Relaxed structures: Li2ZnOSe

A uniaxial stress strained Li2ZnOSe along [100]. Positive strain is tensile. The atoms and the rest of the lattice relaxed, so that the only stress is the imposed one.

Li2ZnOSe (P4/mmm), -1.2% uniaxial strain along [100], relaxed in PBE (VASP):
{"group": "Pmmm", "cell": {"a": 3.928, "b": 3.983, "c": 4.096}, "sites": [["Li", "1d", 0.5, 0, 0.5], ["Li", "1g", 0, 0.5, 0.5], ["O", "1h", 0.5, 0.5, 0.5], ["Se", "1a", 0, 0, 0], ["Zn", "1f", 0.5, 0.5, 0]]}

Li2ZnOSe (P4/mmm), +1.2% uniaxial strain along [100], relaxed in PBE (VASP):
{"group": "Pmmm", "cell": {"a": 3.968, "b": 4.023, "c": 4.066}, "sites": [["Li", "1d", 0.5, 0, 0.5], ["Li", "1g", 0, 0.5, 0.5], ["O", "1h", 0.5, 0.5, 0.5], ["Se", "1a", 0, 0, 0], ["Zn", "1f", 0.5, 0.5, 0]]}

Li2ZnOSe (P4/mmm), +2.4% uniaxial strain along [100], relaxed in PBE (VASP):
{"group": "Pmmm", "cell": {"a": 3.961, "b": 4.052, "c": 4.071}, "sites": [["Li", "1f", 0.5, 0.5, 0], ["Li", "1g", 0, 0.5, 0.5], ["O", "1h", 0.5, 0.5, 0.5], ["Se", "1a", 0, 0, 0], ["Zn", "1d", 0.5, 0, 0.5]]}

Li2ZnOSe (P4/mmm), +2.4% uniaxial strain along [100], other dimensions held, relaxed in PBE (VASP):
{"group": "Pmmm", "cell": {"a": 3.975, "b": 4.071, "c": 4.081}, "sites": [["Li", "1d", 0.5, 0, 0.5], ["Li", "1g", 0, 0.5, 0.5], ["O", "1h", 0.5, 0.5, 0.5], ["Se", "1a", 0, 0, 0], ["Zn", "1f", 0.5, 0.5, 0]]}
